Relaxed point defects in Zr2Si2Te4Se3 (P-1)

Each is one defect in a periodic cell, named by the atoms that it adds and removes. Nearby atoms may have rearranged, and its site needn't be the most stable one. Unless it was free, the lattice is the bulk crystal's, which may come from another functional.

One Zr vacancy (Se18Si12Te24Zr11, charge +2), relaxed in r2SCAN+rVV10:
65
Lattice="-0.0045 -13.1134 0.0033 -11.6222 -6.5525 -0.0065 -3.9263 -5.8794 -13.5801" pbc="T T T"
Si -12.882 -14.363 -13.358
Si -4.969 -14.435 -13.318
Si -5.034 -10.549 -13.339
Si -12.739 -23.613 -13.243
Si -9.019 -17.017 -13.217
Si -8.917 -20.93 -13.11
Te -13.124 -16.465 -11.95
Te -5.224 -16.511 -11.899
Te -13.583 -12.44 -11.871
Te -5.129 -8.419 -11.91
Te -13.029 -21.531 -11.834
Te -9.793 -18.961 -11.801
Te -9.39 -14.973 -11.774
Te -5.542 -12.476 -11.815
Te -9.066 -9.955 -11.759
Te -7.81 -17.087 -8.732
Te -11.634 -10.606 -8.686
Te -3.909 -10.54 -8.671
Se -9.773 -20.463 -8.401
Se -11.673 -17.068 -8.352
Se -5.983 -7.388 -8.402
Se -13.64 -20.384 -8.343
Se -3.89 -17.098 -8.302
Se -9.714 -13.822 -8.27
Se -5.854 -13.842 -8.34
Se -7.784 -10.578 -8.307
Se -13.522 -13.798 -8.229
Zr -11.674 -19.311 -6.852
Zr -7.741 -6.226 -6.889
Zr -9.724 -16.05 -6.793
Zr -5.787 -16.133 -6.843
Zr -3.915 -12.767 -6.79
Zr -9.718 -9.487 -6.793
Zr -5.799 -9.425 -6.75
Zr -2.021 -2.998 -6.834
Zr -7.762 -12.766 -6.733
Zr -11.7 -12.744 -6.7
Zr -2.033 -9.401 -6.735
Se -5.919 -5.174 -5.357
Se -9.724 -18.269 -5.303
Se -11.657 -8.393 -5.287
Se -3.931 -8.438 -5.28
Se -7.777 -15.016 -5.243
Se -5.8 -11.697 -5.234
Se -1.972 -11.696 -5.244
Se -9.672 -11.629 -5.181
Se -1.84 -5.036 -5.182
Te -11.632 -14.996 -4.857
Te -3.912 -14.992 -4.906
Te -7.8 -8.365 -4.903
Te -10.029 -17.136 -1.81
Te -9.623 -13.146 -1.787
Te -2.256 -13.072 -1.778
Te -6.4 -10.573 -1.75
Te -10.339 -9.034 -1.835
Te -2.581 -9.038 -1.686
Te -5.849 -6.555 -1.715
Te -2.673 -4.02 -1.689
Te -6.31 -15.649 -1.638
Si -10.505 -11.174 -0.486
Si -10.402 -15.089 -0.372
Si -2.831 -11.117 -0.271
Si -6.687 -8.494 -0.336
Si -2.764 -1.888 -0.262
Si -6.538 -4.632 -0.223

One Zr vacancy (Se18Si12Te24Zr11, charge +4), relaxed in r2SCAN+rVV10:
65
Lattice="-0.0045 -13.1134 0.0033 -11.6222 -6.5525 -0.0065 -3.9263 -5.8794 -13.5801" pbc="T T T"
Si -8.956 -20.926 -13.419
Si -8.908 -17.062 -13.428
Si -12.775 -14.373 -13.274
Si -12.814 -23.643 -13.207
Si -5.11 -14.361 -13.216
Si -5.087 -10.484 -13.237
Te -9.735 -18.978 -12.018
Te -9.095 -14.965 -11.991
Te -6.12 -12.401 -11.964
Te -9.146 -9.864 -11.94
Te -13.016 -21.57 -11.779
Te -5.379 -16.469 -11.846
Te -12.956 -16.435 -11.821
Te -13.585 -12.483 -11.827
Te -5.453 -8.433 -11.795
Te -7.963 -17.142 -8.834
Se -3.82 -17.022 -8.603
Te -11.623 -10.822 -8.647
Te -3.788 -10.31 -8.567
Se -9.873 -20.512 -8.461
Se -5.815 -13.752 -8.497
Se -13.592 -20.339 -8.404
Se -11.71 -17.066 -8.255
Se -9.709 -13.829 -8.287
Se -7.72 -10.502 -8.35
Se -5.702 -6.936 -7.915
Zr -5.776 -16.098 -7.192
Zr -2.037 -16.11 -7.026
Zr -8.091 -19.317 -6.934
Zr -3.921 -12.768 -6.89
Zr -11.719 -19.418 -6.777
Zr -9.676 -16.058 -6.777
Zr -7.682 -12.821 -6.81
Zr -9.721 -9.494 -6.815
Zr -5.899 -9.481 -6.753
Se -2.687 -6.824 -6.809
Zr -13.449 -16.205 -6.504
Zr -11.381 -12.767 -6.528
Se -5.713 -5.497 -5.95
Se -7.603 -15.051 -5.377
Se -5.77 -11.663 -5.258
Se -11.724 -8.489 -5.305
Se -9.731 -18.267 -5.225
Se -3.767 -8.299 -5.193
Se -1.917 -5.18 -5.229
Te -3.967 -15.095 -5.109
Se -2.021 -11.808 -5.134
Se -9.566 -11.657 -5.135
Te -7.85 -8.399 -4.928
Te -11.465 -15.03 -4.749
Te -6.392 -10.528 -1.852
Te -6.481 -15.671 -1.817
Te -2.428 -9.083 -1.763
Te -5.867 -6.509 -1.821
Te -2.385 -3.988 -1.808
Te -1.703 -13.141 -1.653
Te -10.297 -9.122 -1.696
Te -10.353 -17.134 -1.621
Te -9.703 -13.121 -1.593
Si -2.701 -11.185 -0.387
Si -6.621 -8.461 -0.419
Si -6.66 -4.616 -0.369
Si -2.734 -1.932 -0.373
Si -10.523 -15.037 -0.182
Si -10.496 -11.167 -0.21

One Zr vacancy (Se18Si12Te24Zr11, charge -2), relaxed in r2SCAN+rVV10:
65
Lattice="-0.0045 -13.1134 0.0033 -11.6222 -6.5525 -0.0065 -3.9263 -5.8794 -13.5801" pbc="T T T"
Si -12.809 -23.589 -13.257
Si -8.902 -20.974 -13.257
Si -8.929 -17.028 -13.26
Si -12.787 -14.408 -13.253
Si -5.027 -14.42 -13.266
Si -5.046 -10.474 -13.268
Te -13.015 -16.522 -11.888
Te -5.264 -16.524 -11.887
Te -9.133 -9.961 -11.88
Te -13.076 -21.516 -11.832
Te -9.524 -19.003 -11.8
Te -9.199 -14.959 -11.831
Te -13.375 -12.442 -11.781
Te -5.652 -12.448 -11.81
Te -5.309 -8.4 -11.845
Te -7.771 -17.122 -8.678
Te -3.928 -10.582 -8.685
Te -11.641 -10.595 -8.628
Se -11.65 -17.122 -8.366
Se -13.731 -13.922 -8.428
Se -13.583 -20.418 -8.304
Se -9.732 -20.437 -8.336
Se -3.903 -17.115 -8.339
Se -5.817 -13.866 -8.334
Se -9.682 -13.795 -8.301
Se -7.783 -10.551 -8.342
Se -5.883 -7.312 -8.318
Zr -11.651 -19.324 -6.795
Zr -7.804 -19.325 -6.802
Zr -5.841 -16.049 -6.793
Zr -13.549 -15.946 -6.843
Zr -9.76 -15.911 -6.847
Zr -7.858 -12.765 -6.797
Zr -3.88 -12.774 -6.782
Zr -9.751 -9.594 -6.751
Zr -5.84 -9.497 -6.794
Zr -3.817 -6.219 -6.794
Zr -13.543 -9.631 -6.75
Se -9.72 -18.231 -5.283
Se -7.781 -14.983 -5.25
Se -5.794 -11.676 -5.265
Se -3.896 -8.434 -5.251
Se -1.992 -5.192 -5.286
Se -5.859 -5.122 -5.256
Se -1.95 -11.663 -5.248
Se -9.571 -11.621 -5.169
Se -11.651 -8.415 -5.231
Te -11.657 -14.935 -4.971
Te -3.909 -14.977 -4.908
Te -7.748 -8.403 -4.903
Te -10.223 -17.138 -1.757
Te -9.922 -13.099 -1.81
Te -2.152 -13.1 -1.786
Te -6.026 -6.542 -1.777
Te -2.477 -4.032 -1.757
Te -6.417 -15.578 -1.697
Te -6.367 -10.588 -1.743
Te -10.283 -9.019 -1.704
Te -2.538 -9.029 -1.708
Si -10.491 -15.066 -0.331
Si -10.512 -11.133 -0.339
Si -2.775 -11.129 -0.329
Si -6.631 -8.516 -0.319
Si -6.646 -4.569 -0.32
Si -2.744 -1.961 -0.33

One Zr vacancy (Se18Si12Te24Zr11, charge -1, atomic moments summing to 0.6 μB), loosely relaxed in r2SCAN+rVV10:
65
Lattice="-0.0045 -13.1134 0.0033 -11.6222 -6.5525 -0.0065 -3.9263 -5.8794 -13.5801" pbc="T T T"
Si -12.805 -23.585 -13.264
Si -8.92 -17.021 -13.256
Si -5.033 -14.413 -13.279
Si -5.031 -10.476 -13.287
Si -8.906 -20.965 -13.241
Si -12.802 -14.397 -13.239
Te -13.026 -16.519 -11.885
Te -5.267 -16.517 -11.901
Te -9.146 -9.95 -11.856
Te -5.285 -8.398 -11.868
Te -13.072 -21.52 -11.833
Te -9.525 -18.99 -11.791
Te -9.179 -14.948 -11.832
Te -13.432 -12.42 -11.8
Te -5.67 -12.44 -11.832
Te -7.799 -17.1 -8.672
Te -3.951 -10.613 -8.702
Te -11.6 -10.771 -8.587
Se -13.803 -13.961 -8.518
Se -11.644 -17.122 -8.356
Se -3.905 -17.113 -8.357
Se -9.726 -20.46 -8.326
Se -13.569 -20.449 -8.311
Se -9.705 -13.756 -8.285
Se -5.824 -13.847 -8.326
Se -7.775 -10.57 -8.309
Se -5.925 -7.303 -8.332
Zr -13.579 -15.955 -6.881
Zr -3.849 -6.236 -6.859
Zr -11.652 -19.331 -6.795
Zr -7.826 -19.302 -6.796
Zr -5.839 -16.045 -6.792
Zr -9.779 -15.871 -6.824
Zr -3.858 -12.81 -6.787
Zr -13.521 -9.66 -6.769
Zr -5.837 -9.487 -6.793
Zr -7.833 -12.764 -6.728
Zr -9.726 -9.577 -6.713
Se -9.736 -18.199 -5.287
Se -5.757 -11.681 -5.267
Se -1.957 -11.637 -5.266
Se -3.899 -8.421 -5.264
Se -1.978 -5.23 -5.313
Se -5.856 -5.134 -5.27
Se -7.775 -14.996 -5.22
Se -11.657 -8.42 -5.228
Se -9.496 -11.575 -5.082
Te -11.707 -14.766 -5.007
Te -3.883 -15.006 -4.899
Te -7.729 -8.38 -4.879
Te -10.227 -17.134 -1.757
Te -9.863 -13.117 -1.795
Te -2.153 -13.112 -1.796
Te -6.003 -6.55 -1.758
Te -2.493 -4.04 -1.755
Te -6.411 -15.584 -1.685
Te -6.388 -10.588 -1.718
Te -10.268 -9.021 -1.71
Te -2.526 -9.037 -1.734
Si -10.494 -11.142 -0.355
Si -10.492 -15.067 -0.328
Si -2.771 -11.136 -0.346
Si -6.642 -8.512 -0.299
Si -6.638 -4.576 -0.312
Si -2.752 -1.966 -0.332

One Si vacancy (Se18Si11Te24Zr12, charge +2), relaxed in r2SCAN+rVV10:
65
Lattice="-0.0045 -13.1134 0.0033 -11.6222 -6.5525 -0.0065 -3.9263 -5.8794 -13.5801" pbc="T T T"
Si -4.875 -14.664 -13.374
Te -5.632 -8.701 -13.406
Si -9.174 -16.73 -13.121
Si -12.852 -14.292 -13.138
Si -12.462 -23.576 -13.004
Te -8.378 -9.288 -12.198
Te -5.701 -12.677 -12.006
Te -9.973 -18.79 -11.932
Te -5.259 -16.687 -11.918
Te -13.13 -16.421 -11.811
Te -12.992 -21.497 -11.689
Te -9.425 -14.675 -11.706
Te -13.312 -12.379 -11.596
Te -7.824 -17.121 -8.657
Te -11.653 -10.575 -8.62
Te -3.919 -10.571 -8.592
Se -13.627 -20.4 -8.271
Se -9.733 -20.409 -8.286
Se -3.903 -17.154 -8.317
Se -11.685 -17.137 -8.268
Se -13.571 -13.858 -8.264
Se -5.842 -13.829 -8.298
Se -7.8 -10.586 -8.263
Se -5.889 -7.334 -8.304
Se -9.757 -13.847 -8.243
Zr -5.884 -16.093 -6.812
Zr -1.973 -16.036 -6.763
Zr -7.818 -6.243 -6.762
Zr -3.949 -6.237 -6.792
Zr -11.664 -19.323 -6.724
Zr -9.723 -16.05 -6.732
Zr -11.666 -12.818 -6.711
Zr -7.783 -12.775 -6.718
Zr -3.939 -12.806 -6.72
Zr -9.758 -9.524 -6.726
Zr -5.85 -9.504 -6.718
Zr -2.014 -9.539 -6.707
Se -9.724 -18.269 -5.202
Se -7.77 -15.015 -5.209
Se -9.724 -11.666 -5.167
Se -5.861 -11.717 -5.172
Se -1.98 -11.683 -5.156
Se -11.685 -8.444 -5.189
Se -3.931 -8.421 -5.185
Se -2.014 -5.169 -5.189
Se -5.85 -5.11 -5.236
Te -3.916 -15.002 -4.89
Te -7.784 -8.392 -4.855
Te -11.642 -14.974 -4.839
Te -2.13 -4.287 -2.226
Te -6.352 -15.586 -1.837
Te -2.389 -9.29 -1.809
Te -9.371 -13.238 -1.726
Te -6.429 -10.356 -1.736
Te -5.788 -6.419 -1.681
Te -9.811 -17.316 -1.589
Te -3.28 -13.238 -1.523
Te -10.602 -9.006 -1.465
Si -10.311 -11.337 -0.368
Si -10.272 -15.173 -0.308
Si -6.707 -8.309 -0.295
Si -6.304 -4.428 -0.257
Si -3.031 -11.108 -0.183
Si -0.954 -5.23 -0.151
Si -5.014 -14.397 -0.075

One Te vacancy (Se18Si12Te23Zr12, charge +2), relaxed in r2SCAN+rVV10:
65
Lattice="-0.0045 -13.1134 0.0033 -11.6222 -6.5525 -0.0065 -3.9263 -5.8794 -13.5801" pbc="T T T"
Si -8.877 -20.935 -13.195
Si -8.867 -17.102 -13.166
Si -5.189 -10.48 -13.155
Si -5.174 -14.415 -13.134
Te -13.026 -21.382 -11.861
Te -12.995 -16.674 -11.881
Te -5.285 -16.572 -11.827
Te -9.061 -9.952 -11.839
Te -5.369 -8.342 -11.815
Te -9.6 -19.026 -11.731
Te -9.113 -15.018 -11.742
Te -5.876 -12.444 -11.713
Te -11.676 -10.522 -8.675
Te -3.94 -10.537 -8.669
Te -7.791 -17.099 -8.645
Se -13.618 -13.817 -8.359
Se -13.628 -20.39 -8.333
Se -9.715 -20.388 -8.32
Se -11.663 -17.125 -8.341
Se -3.943 -17.114 -8.313
Se -9.735 -13.843 -8.325
Se -5.85 -13.838 -8.318
Se -7.797 -10.564 -8.329
Se -5.89 -7.28 -8.299
Zr -11.666 -19.303 -6.783
Zr -5.888 -16.06 -6.76
Zr -9.726 -16.021 -6.776
Zr -1.986 -16.028 -6.783
Zr -11.697 -12.794 -6.825
Zr -3.938 -12.791 -6.789
Zr -7.792 -12.74 -6.773
Zr -9.762 -9.518 -6.792
Zr -5.852 -9.462 -6.773
Zr -2.003 -9.508 -6.813
Zr -7.819 -6.233 -6.764
Zr -3.913 -6.187 -6.782
Se -1.978 -5.138 -5.255
Se -9.749 -18.244 -5.235
Se -7.812 -14.966 -5.218
Se -9.744 -11.654 -5.247
Se -5.85 -11.692 -5.245
Se -1.985 -11.642 -5.245
Se -11.676 -8.419 -5.245
Se -3.912 -8.42 -5.24
Se -5.854 -5.092 -5.213
Te -11.667 -14.932 -4.932
Te -3.899 -14.939 -4.895
Te -7.783 -8.395 -4.894
Te -5.756 -6.588 -1.891
Te -10.343 -17.03 -1.762
Te -10.087 -13.112 -1.809
Te -2.152 -13.101 -1.829
Te -10.322 -9.188 -1.753
Te -6.399 -15.584 -1.694
Te -6.332 -10.65 -1.695
Te -2.512 -9.079 -1.684
Te -2.446 -4 -1.745
Si -6.348 -4.704 -0.359
Si -10.662 -14.997 -0.252
Si -2.724 -11.181 -0.31
Si -6.311 -8.444 -0.306
Si -2.729 -1.924 -0.343
Si -8.413 -16.836 -0.242
Si -10.666 -11.22 -0.25
Si -8.386 -9.42 -0.237

One Se vacancy (Se17Si12Te24Zr12, charge +2), loosely relaxed in r2SCAN+rVV10:
65
Lattice="-0.0045 -13.1134 0.0033 -11.6222 -6.5525 -0.0065 -3.9263 -5.8794 -13.5801" pbc="T T T"
Si -12.794 -23.608 -13.26
Si -8.922 -17.045 -13.276
Si -12.806 -14.412 -13.266
Si -5.037 -14.423 -13.268
Si -5.05 -10.512 -13.254
Si -8.922 -20.963 -13.241
Te -13.054 -21.527 -11.852
Te -13.026 -16.521 -11.894
Te -5.259 -16.531 -11.897
Te -9.183 -14.97 -11.861
Te -9.135 -9.957 -11.869
Te -5.286 -8.421 -11.859
Te -9.629 -18.99 -11.837
Te -5.723 -12.478 -11.817
Te -13.513 -12.449 -11.845
Te -7.681 -17.031 -8.656
Te -3.895 -10.668 -8.657
Te -11.716 -10.527 -8.723
Se -9.696 -20.396 -8.415
Se -11.598 -17.079 -8.374
Se -13.586 -13.858 -8.425
Se -5.846 -7.329 -8.366
Se -13.632 -20.341 -8.309
Se -3.984 -17.073 -8.303
Se -9.675 -13.769 -8.297
Se -7.808 -10.643 -8.311
Zr -9.789 -9.431 -6.852
Zr -11.562 -19.277 -6.838
Zr -13.511 -15.977 -6.84
Zr -9.663 -16.013 -6.806
Zr -2.013 -16.016 -6.791
Zr -11.736 -12.717 -6.845
Zr -5.832 -9.548 -6.828
Zr -7.781 -6.275 -6.846
Zr -3.884 -6.283 -6.848
Zr -5.845 -16.313 -6.578
Zr -8.074 -12.596 -6.559
Zr -3.613 -12.603 -6.581
Se -9.68 -18.235 -5.282
Se -7.722 -14.916 -5.28
Se -5.831 -11.788 -5.338
Se -11.647 -8.377 -5.279
Se -3.897 -8.425 -5.286
Se -1.989 -5.131 -5.275
Se -5.838 -5.262 -5.16
Se -9.888 -11.577 -5.133
Se -1.816 -11.589 -5.135
Te -7.773 -8.412 -4.956
Te -11.64 -14.937 -4.94
Te -3.925 -14.931 -4.915
Te -9.774 -13.13 -1.756
Te -6.374 -10.599 -1.75
Te -10.244 -17.165 -1.738
Te -6.418 -15.615 -1.689
Te -2.056 -13.138 -1.748
Te -10.294 -9.058 -1.721
Te -2.526 -9.061 -1.724
Te -5.912 -6.573 -1.74
Te -2.523 -4.067 -1.716
Si -10.497 -15.082 -0.333
Si -10.514 -11.168 -0.349
Si -2.76 -11.165 -0.344
Si -6.642 -8.528 -0.33
Si -6.626 -4.61 -0.319
Si -2.757 -1.973 -0.317

One Se vacancy (Se17Si12Te24Zr12, charge +4), relaxed in r2SCAN+rVV10:
65
Lattice="-0.0045 -13.1134 0.0033 -11.6222 -6.5525 -0.0065 -3.9263 -5.8794 -13.5801" pbc="T T T"
Si -12.791 -23.621 -13.301
Si -8.934 -20.92 -13.269
Si -8.932 -17.057 -13.291
Si -12.791 -14.365 -13.324
Si -5.043 -14.371 -13.255
Si -5.054 -10.515 -13.266
Te -9.835 -18.975 -11.927
Te -12.996 -16.429 -11.875
Te -13.651 -12.439 -11.937
Te -5.942 -12.441 -11.9
Te -13.023 -21.56 -11.843
Te -5.26 -16.444 -11.821
Te -9.201 -14.996 -11.845
Te -9.155 -9.884 -11.847
Te -5.296 -8.452 -11.82
Te -3.919 -10.641 -8.721
Te -7.706 -17.065 -8.64
Te -11.763 -10.503 -8.648
Se -9.674 -20.388 -8.369
Se -11.649 -17.13 -8.431
Se -9.781 -13.813 -8.362
Se -7.791 -10.572 -8.429
Se -13.596 -20.489 -8.302
Se -5.861 -13.943 -8.289
Se -13.676 -13.838 -8.34
Se -5.779 -7.271 -8.325
Zr -13.588 -16.141 -6.875
Zr -9.809 -16.017 -6.851
Zr -5.863 -9.584 -6.864
Zr -9.638 -9.468 -6.853
Zr -11.59 -19.268 -6.836
Zr -7.737 -19.305 -6.809
Zr -3.915 -12.845 -6.795
Zr -11.72 -12.747 -6.816
Zr -7.865 -12.705 -6.825
Zr -6.124 -15.908 -6.554
Zr -13.335 -9.329 -6.568
Zr -3.914 -6.513 -6.618
Se -9.707 -18.223 -5.292
Se -9.754 -11.651 -5.276
Se -5.861 -11.697 -5.289
Se -1.965 -11.675 -5.276
Se -5.769 -5.093 -5.297
Se -2.057 -5.096 -5.314
Se -3.919 -8.576 -5.18
Se -11.509 -8.326 -5.156
Se -7.943 -14.883 -5.146
Te -11.68 -14.96 -4.952
Te -3.91 -15 -4.902
Te -7.762 -8.402 -4.948
Te -10.24 -17.091 -1.761
Te -6.328 -10.536 -1.79
Te -10.277 -9.117 -1.754
Te -6.385 -15.649 -1.731
Te -9.621 -13.11 -1.687
Te -1.883 -13.114 -1.669
Te -2.503 -9.112 -1.71
Te -5.699 -6.545 -1.69
Te -2.491 -3.991 -1.738
Si -10.478 -15.034 -0.303
Si -10.486 -11.182 -0.31
Si -2.728 -11.184 -0.275
Si -6.598 -8.477 -0.343
Si -6.593 -4.619 -0.318
Si -2.735 -1.925 -0.289

One interstitial Zr atom (Se18Si12Te24Zr13, charge +2), relaxed in r2SCAN+rVV10:
67
Lattice="-0.0045 -13.1134 0.0033 -11.6222 -6.5525 -0.0065 -3.9263 -5.8794 -13.5801" pbc="T T T"
Zr -7.851 -12.443 -13.577
Si -12.906 -23.642 -13.281
Si -12.889 -14.361 -13.288
Si -8.947 -20.964 -13.176
Si -8.971 -17.042 -13.217
Si -4.907 -14.453 -13.157
Si -4.896 -10.448 -13.133
Te -9.189 -14.59 -11.995
Te -9.155 -10.319 -11.981
Te -12.98 -21.563 -11.851
Te -12.9 -16.466 -11.892
Te -9.716 -18.992 -11.776
Te -5.29 -16.548 -11.827
Te -13.491 -12.447 -11.782
Te -5.321 -8.385 -11.766
Te -5.572 -12.455 -11.66
Te -7.79 -17.125 -8.672
Te -11.666 -10.568 -8.679
Te -3.895 -10.555 -8.671
Se -7.777 -10.566 -8.356
Se -13.599 -20.402 -8.323
Se -9.713 -20.417 -8.34
Se -11.654 -17.12 -8.336
Se -3.905 -17.126 -8.334
Se -13.581 -13.868 -8.328
Se -5.838 -13.869 -8.334
Se -9.726 -13.847 -8.321
Se -5.844 -7.286 -8.312
Zr -11.652 -19.322 -6.79
Zr -7.786 -19.325 -6.79
Zr -9.711 -16.055 -6.788
Zr -5.843 -16.052 -6.79
Zr -11.655 -12.766 -6.789
Zr -7.782 -12.766 -6.789
Zr -3.906 -12.766 -6.79
Zr -9.722 -9.495 -6.811
Zr -5.84 -9.5 -6.796
Zr -1.961 -9.503 -6.766
Zr -3.894 -6.212 -6.785
Zr -1.971 -2.944 -6.78
Se -5.836 -11.698 -5.256
Se -11.651 -8.415 -5.254
Se -9.707 -18.256 -5.245
Se -7.779 -14.97 -5.244
Se -9.723 -11.676 -5.249
Se -1.976 -11.694 -5.228
Se -3.909 -8.419 -5.235
Se -5.848 -5.12 -5.246
Se -1.958 -5.144 -5.234
Te -11.643 -14.967 -4.906
Te -3.9 -14.963 -4.91
Te -7.778 -8.429 -4.923
Te -6.106 -6.543 -1.986
Te -10.324 -17.118 -1.754
Te -9.821 -13.107 -1.824
Te -6.32 -10.642 -1.774
Te -6.357 -15.55 -1.703
Te -2.05 -13.123 -1.73
Te -10.387 -9.069 -1.722
Te -2.578 -8.832 -1.554
Te -2.54 -4.268 -1.541
Si -6.754 -8.53 -0.476
Si -6.758 -4.575 -0.445
Si -10.391 -15.04 -0.328
Si -10.389 -11.173 -0.331
Si -2.815 -11.183 -0.265
Si -2.79 -1.934 -0.232

One interstitial Zr atom (Se18Si12Te24Zr13, charge +4), relaxed in r2SCAN+rVV10:
67
Lattice="-0.0045 -13.1134 0.0033 -11.6222 -6.5525 -0.0065 -3.9263 -5.8794 -13.5801" pbc="T T T"
Si -12.683 -14.603 -13.484
Si -8.868 -21.057 -13.189
Si -8.947 -17.161 -13.184
Si -12.614 -23.709 -13.147
Si -5.011 -14.51 -13.069
Si -5.127 -10.584 -13.079
Te -12.801 -16.661 -11.967
Te -9.257 -14.921 -11.823
Te -13.245 -12.775 -11.807
Te -9.021 -10.071 -11.83
Te -5.25 -8.444 -11.766
Te -12.94 -21.686 -11.693
Te -9.599 -19.107 -11.739
Te -5.315 -16.617 -11.702
Te -5.733 -12.545 -11.644
Zr -11.732 -14.806 -9.898
Te -3.923 -10.461 -8.654
Te -7.817 -17.01 -8.646
Te -11.695 -10.487 -8.641
Se -11.687 -16.996 -8.425
Se -9.821 -13.753 -8.403
Se -13.623 -20.324 -8.338
Se -9.751 -20.342 -8.338
Se -3.967 -17.056 -8.306
Se -13.596 -13.775 -8.336
Se -5.861 -13.766 -8.316
Se -7.795 -10.493 -8.341
Se -5.879 -7.168 -8.321
Zr -11.685 -19.356 -6.759
Zr -7.852 -19.266 -6.794
Zr -2.036 -15.979 -6.775
Zr -5.891 -15.939 -6.758
Zr -3.912 -12.721 -6.788
Zr -9.728 -9.438 -6.799
Zr -5.868 -9.363 -6.797
Zr -9.702 -15.978 -6.725
Zr -11.694 -12.64 -6.671
Zr -7.69 -12.611 -6.734
Zr -2.071 -9.452 -6.69
Zr -4.066 -6.046 -6.689
Se -9.788 -18.162 -5.261
Se -7.832 -14.85 -5.233
Se -9.714 -11.61 -5.231
Se -5.839 -11.586 -5.24
Se -1.96 -11.618 -5.234
Se -11.682 -8.351 -5.23
Se -3.935 -8.313 -5.215
Se -2.024 -5.069 -5.218
Se -5.925 -5.011 -5.185
Te -11.668 -14.887 -4.898
Te -3.922 -14.863 -4.869
Te -7.808 -8.315 -4.894
Te -6.235 -10.755 -1.77
Te -10.36 -9.231 -1.761
Te -5.764 -6.602 -1.815
Te -2.151 -13.132 -1.688
Te -6.352 -15.696 -1.646
Te -9.771 -13.286 -1.601
Te -2.447 -4.131 -1.634
Te -10.253 -17.37 -1.491
Te -2.485 -9.084 -1.549
Si -6.521 -8.593 -0.512
Si -10.652 -11.308 -0.351
Si -6.476 -4.705 -0.298
Si -2.7 -2.008 -0.256
Si -2.762 -11.186 -0.188
Si -10.466 -15.246 -0.121

One interstitial Zr atom (Se18Si12Te24Zr13, charge +3, atomic moments summing to 0.6 μB), relaxed in r2SCAN+rVV10:
67
Lattice="-0.0045 -13.1134 0.0033 -11.6222 -6.5525 -0.0065 -3.9263 -5.8794 -13.5801" pbc="T T T"
Zr -7.824 -12.442 -13.557
Si -12.949 -23.635 -13.267
Si -8.961 -17.006 -13.291
Si -12.932 -14.374 -13.274
Si -8.93 -21.002 -13.246
Si -4.878 -14.448 -13.149
Si -4.875 -10.463 -13.121
Te -9.218 -14.701 -11.989
Te -9.179 -10.213 -11.975
Te -12.894 -16.483 -11.888
Te -12.975 -21.551 -11.845
Te -9.512 -18.993 -11.775
Te -5.288 -16.531 -11.807
Te -13.453 -12.451 -11.749
Te -5.317 -8.413 -11.736
Te -5.568 -12.462 -11.636
Te -7.79 -17.13 -8.659
Te -11.666 -10.575 -8.675
Te -3.896 -10.555 -8.67
Se -13.601 -20.399 -8.328
Se -9.706 -20.409 -8.348
Se -11.654 -17.123 -8.329
Se -3.905 -17.127 -8.33
Se -13.583 -13.864 -8.326
Se -5.836 -13.873 -8.339
Se -9.725 -13.842 -8.332
Se -7.778 -10.566 -8.347
Se -5.847 -7.286 -8.314
Zr -11.651 -19.33 -6.79
Zr -5.842 -16.051 -6.786
Zr -9.715 -16.044 -6.788
Zr -11.651 -12.772 -6.788
Zr -7.782 -12.774 -6.791
Zr -3.907 -12.768 -6.796
Zr -9.726 -9.485 -6.812
Zr -5.838 -9.495 -6.791
Zr -1.961 -9.499 -6.765
Zr -7.779 -6.217 -6.783
Zr -3.898 -6.214 -6.782
Zr -1.967 -2.94 -6.783
Se -9.708 -18.251 -5.252
Se -9.719 -11.67 -5.257
Se -5.837 -11.699 -5.26
Se -7.778 -14.974 -5.239
Se -1.976 -11.695 -5.233
Se -11.654 -8.418 -5.247
Se -3.907 -8.419 -5.227
Se -5.85 -5.117 -5.237
Se -1.956 -5.144 -5.241
Te -11.645 -14.97 -4.902
Te -3.898 -14.966 -4.913
Te -7.781 -8.437 -4.914
Te -6.098 -6.538 -1.954
Te -9.843 -13.105 -1.851
Te -10.34 -17.122 -1.755
Te -6.34 -10.601 -1.82
Te -6.374 -15.575 -1.74
Te -2.258 -13.12 -1.749
Te -10.416 -9.066 -1.716
Te -2.547 -8.819 -1.568
Te -2.508 -4.273 -1.553
Si -6.801 -8.534 -0.467
Si -6.804 -4.56 -0.434
Si -10.366 -15.035 -0.335
Si -10.373 -11.178 -0.334
Si -2.788 -11.112 -0.257
Si -2.753 -1.996 -0.221
